Relaxed structures: amorphous Si79Mg13Al8 oxide

A learned potential made each cell by melting and quenching, and DFT then relaxed it at 0 K.

A cell of the glass, with its volume free (Al4Mg4O66Si28), relaxed in r2SCAN+rVV10:
102
Lattice="11.0735 0 0 0 11.0735 0 0 0 11.0735" pbc="T T T"
O 4.642 7.308 0.062
O 4.439 9.926 0.136
O 8.659 4.046 0.253
O 8.714 1.451 0.409
Si 3.605 8.567 0.382
O 1.675 0.804 0.606
O 8.796 9.221 0.64
O 4.2 4.748 0.798
Si 5.249 6.019 0.765
Si 8.191 2.792 1.146
O 6.549 2.863 1.146
Si 2.565 4.772 1.25
O 8.374 6.464 1.221
Si 5.577 1.548 1.469
O 2.058 6.22 1.529
O 10.945 10.232 1.664
O 3.13 8.495 1.879
Si 0.957 0.335 1.967
Si 9.557 9.525 2.051
O 6.387 0.399 2.214
O 5.847 6.197 2.27
O 4.377 2.03 2.387
O 0.023 1.519 2.503
O 2.534 3.831 2.566
O 8.646 2.642 2.675
Al 2.379 7.255 2.936
O 9.827 8.198 2.961
O 8.556 10.363 3.002
O 2.104 10.983 2.988
Mg 8.284 6.662 3.107
Si 10.133 2.461 3.34
O 10.763 3.891 3.34
Si 3.745 3.141 3.37
Si 7.095 10.825 3.52
O 1.203 8.598 3.594
Si 5.131 5.824 3.716
O 4.908 4.202 3.814
O 0.969 6.359 3.928
O 3.758 6.579 3.863
Si 10.908 7.595 4.132
O 6.177 9.611 4.084
Si 2.021 9.912 4.225
O 9.684 6.315 4.405
Al 10.95 5.09 4.497
O 3.502 9.287 4.519
O 3.11 2.389 4.634
O 7.372 0.839 4.694
O 6.419 6.271 4.695
O 9.889 1.771 4.82
Si 4.952 9.443 5.203
O 1.239 10.514 5.429
Si 8.534 1.378 5.69
O 10.856 8.194 5.663
O 0.252 4.41 6.036
O 5.39 8.164 6.135
O 4.892 10.767 6.066
Si 2.797 2.576 6.199
Mg 0.133 0.671 6.256
Si 6.129 6.725 6.296
O 8.008 2.752 6.445
O 2.867 4.229 6.577
O 9.151 0.303 6.74
O 1.514 1.903 6.759
O 5.252 5.556 6.927
O 1.516 6.506 6.911
O 4.264 2.35 6.986
Si 1.396 4.902 7.018
Si 0.328 7.602 7.053
O 7.507 6.949 7.169
Al 4.893 0.717 7.403
Al 4.653 4.091 7.619
O 6.617 1.019 7.663
O 10.124 6.888 7.773
Si 7.331 2.456 7.904
O 0.989 8.738 7.968
Mg 7.813 10.569 8.215
Si 8.632 7.055 8.335
O 6.218 3.483 8.478
O 1.243 4.452 8.567
O 4.244 0.102 8.858
O 8.512 2.223 8.992
O 8.535 8.592 8.979
O 3.843 4.165 9.216
O 1.287 10.78 9.352
O 2.337 2.135 9.487
Si 1.207 9.174 9.5
Si 2.294 3.747 9.565
O 8.476 6.027 9.565
O 9.334 10.843 9.597
O 6.646 10.429 9.762
Si 9.384 1.351 10.023
O 10.915 1.799 10.027
Si 1.312 1.095 10.138
Si 5.175 10.875 10.133
Si 9.374 9.311 10.215
O 2.436 8.518 10.29
O 10.884 8.769 10.253
Mg 5.408 3.544 10.396
O 6.403 5.324 10.896
O 5.162 1.303 10.984
O 1.837 4.091 11.066
Si 8.068 5.552 11.061

A cell of the glass, with its volume free (Al2Mg5O64Si28), relaxed in r2SCAN+rVV10:
99
Lattice="10.9706 0 0 0 10.9706 0 0 0 10.9706" pbc="T T T"
Si 7.046 7.802 0.134
Si 4.009 7.006 0.184
Si 4.418 3.945 0.273
O 3.77 5.422 0.33
O 0.152 5.134 0.433
Si 9.559 1.683 1.039
Si 2.631 9.372 1.303
O 3.85 10.457 1.267
O 7.969 1.437 1.369
O 3.336 7.879 1.41
O 10.504 0.472 1.499
O 1.705 3.228 1.564
O 10.032 3.094 1.663
Si 0.337 4.098 1.697
O 7.363 7.873 1.699
O 4.299 3.432 1.793
O 1.554 9.915 2.377
Si 2.979 2.976 2.58
Si 4.201 0.179 2.708
O 5.713 0.757 2.682
Si 7.244 1.176 2.831
Si 0.348 10.882 2.817
O 3.243 1.442 2.914
O 0.412 4.775 3.179
Si 7.474 7.335 3.185
O 8.314 5.922 3.285
O 7.586 2.575 3.623
O 7.956 10.96 3.63
O 0.84 1.195 3.654
O 10.356 9.976 3.727
O 3.846 9.993 3.785
O 2.75 3.894 3.898
O 6.084 7.124 3.957
O 8.347 8.402 3.997
Si 8.887 9.856 4.35
Si 1.379 4.494 4.502
O 1.624 8.38 4.588
Si 9.008 5.787 4.738
O 10.337 6.663 4.805
Si 8.555 2.666 4.918
Si 3.084 9.078 4.924
O 9.842 1.743 5.001
O 3.973 7.765 5.131
O 9.159 4.194 5.225
Si 0.731 1.581 5.256
O 1.565 5.802 5.435
Si 5.528 7.599 5.427
O 0.693 3.361 5.501
Si 0.761 7.277 5.467
O 2.403 1.604 5.585
O 7.998 6.268 5.902
O 6.351 8.833 6.021
O 8.883 9.985 5.974
O 7.67 1.934 6.127
O 4.881 2.113 6.199
O 6.498 4.108 6.206
O 0.356 0.443 6.328
O 3.129 9.935 6.259
O 5.524 6.448 6.59
Mg 9.356 0.765 6.841
Si 3.372 1.894 6.79
Si 6.311 2.61 6.791
Si 6.826 5.557 6.788
O 0.404 7.909 6.86
Mg 10.517 4.103 7.031
Al 7.707 9.16 7.061
Mg 0.44 9.794 7.379
O 2.775 3.184 7.66
O 9.916 2.524 7.902
Al 3.552 10.069 7.92
O 8.455 7.884 8.013
O 3.583 0.878 8.079
O 7.341 10.486 8.139
O 7.403 5.469 8.295
O 6.369 2.476 8.358
O 2.024 9.343 8.488
O 10.313 0.049 8.633
O 4.937 9.615 8.844
O 9.897 5.609 8.879
Si 8.489 6.549 8.873
Si 10.485 1.563 9.084
Si 2.093 3.253 9.132
O 1.268 4.667 9.07
Mg 4.79 1.861 9.4
Si 6.324 10.259 9.395
O 1.015 2.095 9.513
Si 1.891 8.314 9.706
O 0.679 7.234 9.808
O 3.249 7.445 9.799
Si 0.262 5.686 9.868
O 6.064 0.66 10.203
Mg 7.246 2.23 10.178
O 3.345 3.121 10.191
O 9.431 1.872 10.378
O 8.163 6.825 10.434
O 7.067 9.25 10.449
O 5.81 3.478 10.675
O 1.734 9.326 10.948
O 5.582 7.159 10.966
